Relaxed surfaces of Zn2STe (I-42d)

Miller indices refer to the conventional cell with roughly a = 5.7 Å, c = 11.5 Å. A slab's termination, or an adsorbate's site, needn't be the most stable one. Unless it was free, the lattice is the bulk crystal's, which may come from another functional.

A (110) slab (6 S, 6 Te and 12 Zn atoms), relaxed in r2SCAN:
24
Lattice="7.0291 0 0 -2.324 6.6338 0 0 0 24.7545" pbc="T T F"
Te -2.286 6.568 7.002
S 2.347 3.354 7.266
Zn 0.377 2.364 7.718
Zn 2.519 5.548 7.862
Zn 3.379 2.406 9.109
S 3.446 0.052 9.305
Zn -1.172 6.007 9.328
Te 5.786 3.371 9.418
Zn 2.382 5.991 11.21
S 6.97 0.05 11.284
Te 2.293 3.355 11.359
Zn -0.151 2.398 11.611
Zn -1.313 5.715 13.143
Te 3.455 0.038 13.396
Zn 3.544 2.674 13.545
S 5.808 3.367 13.471
Te 6.948 0.054 15.336
Zn -0.01 2.69 15.426
S 2.284 3.369 15.45
Zn 2.217 5.723 15.646
Zn 3.681 2.231 16.892
Zn -0.785 5.681 17.036
S 3.509 0.037 17.489
Te -1.124 3.251 17.753

A (102) slab (12 S, 12 Te and 24 Zn atoms), relaxed in r2SCAN:
48
Lattice="5.7509 0 0 0 16.2413 0 0 0 24.7385" pbc="T T F"
Te 2.93 2.009 6.97
Te 2.861 14.127 7.016
S 2.93 6.193 7.264
S 2.85 10.187 7.303
Zn 1.851 4.244 7.635
Zn 1.947 8.162 7.777
Zn 1.591 16.229 7.815
Zn 1.685 12.03 7.942
Zn 4.218 10.337 9.162
Zn 4.391 14.184 9.162
Zn 4.206 1.848 9.278
Te 5.66 4.05 9.299
Zn 4.03 6.117 9.3
Te 5.665 8.158 9.351
S 5.66 12.193 9.397
S 5.651 16.207 9.36
S 2.804 2.011 11.241
Zn 1.334 0.154 11.253
Zn 1.591 4.04 11.33
S 2.805 6.081 11.34
Te 2.798 14.208 11.297
Te 2.803 10.162 11.396
Zn 1.373 7.959 11.544
Zn 1.115 12.191 11.464
Zn 4.248 6.233 13.194
Zn 3.991 2.002 13.274
Te 5.679 4.031 13.342
S 5.68 8.112 13.399
Zn 4.467 10.152 13.409
Te 5.674 16.226 13.442
S 5.68 12.182 13.497
Zn 4.209 14.038 13.486
S 2.784 1.999 15.341
Te 2.79 6.034 15.387
Zn 1.155 8.075 15.439
Te 2.785 10.143 15.44
S 2.776 14.227 15.379
Zn 1.33 12.344 15.46
Zn 1.516 0.009 15.576
Zn 1.343 3.855 15.577
Zn 4.56 2.162 16.796
Zn 4.466 14.205 16.924
Zn 4.823 6.031 16.961
Zn 4.726 9.948 17.103
S 5.726 4.005 17.436
S 0.054 7.999 17.474
Te 5.736 0.066 17.723
Te 0.055 12.184 17.769

A (001) slab (6 S, 6 Te and 12 Zn atoms), relaxed in r2SCAN:
24
Lattice="5.7509 0 0 0 5.7509 0 0 0 31.4602" pbc="T T F"
Te 3.055 2.687 8.326
Zn 1.445 4.499 8.348
S 5.599 0.139 8.66
Zn 1.262 1.48 9.982
Zn 4.464 4.292 9.981
S 0.007 2.892 11.409
Te 2.86 5.746 11.458
Zn 4.345 1.668 12.851
Zn 1.409 4.085 12.877
Te 5.744 0.002 14.318
S 2.876 2.871 14.28
Zn 1.685 1.438 15.73
Zn 4.058 4.313 15.73
Te 5.744 2.873 17.142
S 2.876 0.005 17.18
Zn 4.345 1.207 18.609
Zn 1.409 4.541 18.583
Te 2.86 2.881 20.002
S 0.007 5.734 20.051
Zn 1.262 1.396 21.478
Zn 4.464 4.334 21.48
S 5.599 2.736 22.801
Te 3.055 0.189 23.134
Zn 1.445 4.127 23.112

A (103) slab (16 S, 16 Te and 32 Zn atoms), relaxed in r2SCAN with the first 22 atoms held:
64
Lattice="10.7496 0 0 3.0766 11.0826 0 0 0 26.9932" pbc="T T F"
S 8.414 0.648 11.507
S 9.952 6.19 11.507
Zn 10.655 1.277 11.905
Zn 12.193 6.819 11.905
S 3.039 5.125 12.303
S 4.578 10.666 12.303
Zn 3.618 0.488 12.829
Zn 5.156 6.029 12.829
Te 6.876 4.06 13.099
Te 8.414 9.601 13.099
Zn 9.241 5.136 13.497
Zn 10.779 10.677 13.497
Te 10.712 2.995 13.895
Te 12.251 8.536 13.895
Zn 2.452 3.796 14.164
Zn 3.99 9.337 14.164
S 3.799 1.93 14.69
S 5.337 7.471 14.69
Zn 6.04 2.559 15.088
Zn 7.578 8.1 15.088
S 7.636 0.864 15.486
S 9.174 6.406 15.486
Te 10.409 5.573 7.219
Te 9.176 0.58 7.251
Zn 9.393 3.118 7.635
Zn 2.007 6.109 8.248
Zn 0.748 0.741 8.327
S 3.791 4.702 8.278
S 5.393 10.244 8.329
Zn 5.78 5.306 9.127
S 9.217 9.378 9.053
S 7.599 3.86 9.166
Zn 7.428 10.741 9.162
Zn 11.233 10.439 9.488
Zn 9.644 4.934 9.644
Te 12.901 8.273 9.764
Te 11.452 2.798 9.943
Zn 3.112 3.817 10.312
Zn 4.564 9.298 10.291
Te 4.603 1.712 10.708
Te 6.169 7.271 10.719
Zn 8.712 8.14 10.921
Zn 7.103 2.504 11.001
Zn 9.723 1.761 15.986
Zn 11.237 7.451 16.079
Te 2.207 5.399 16.262
Te 3.795 10.878 16.294
Zn 3.118 0.741 16.701
Zn 4.588 6.398 16.681
Te 6.116 4.272 17.047
Te 7.741 9.711 17.234
Zn 8.756 5.167 17.339
Zn 10.289 10.703 17.513
S 9.952 3.193 17.813
Zn 1.488 3.507 17.824
Zn 2.982 9.001 17.871
S 11.484 8.762 17.952
S 2.884 1.98 18.678
Zn 5.047 2.532 18.675
S 4.468 7.508 18.702
Zn 6.714 7.787 18.741
Zn 8.057 3.494 19.371
Te 6.95 1.199 19.75
Te 8.457 6.117 19.766
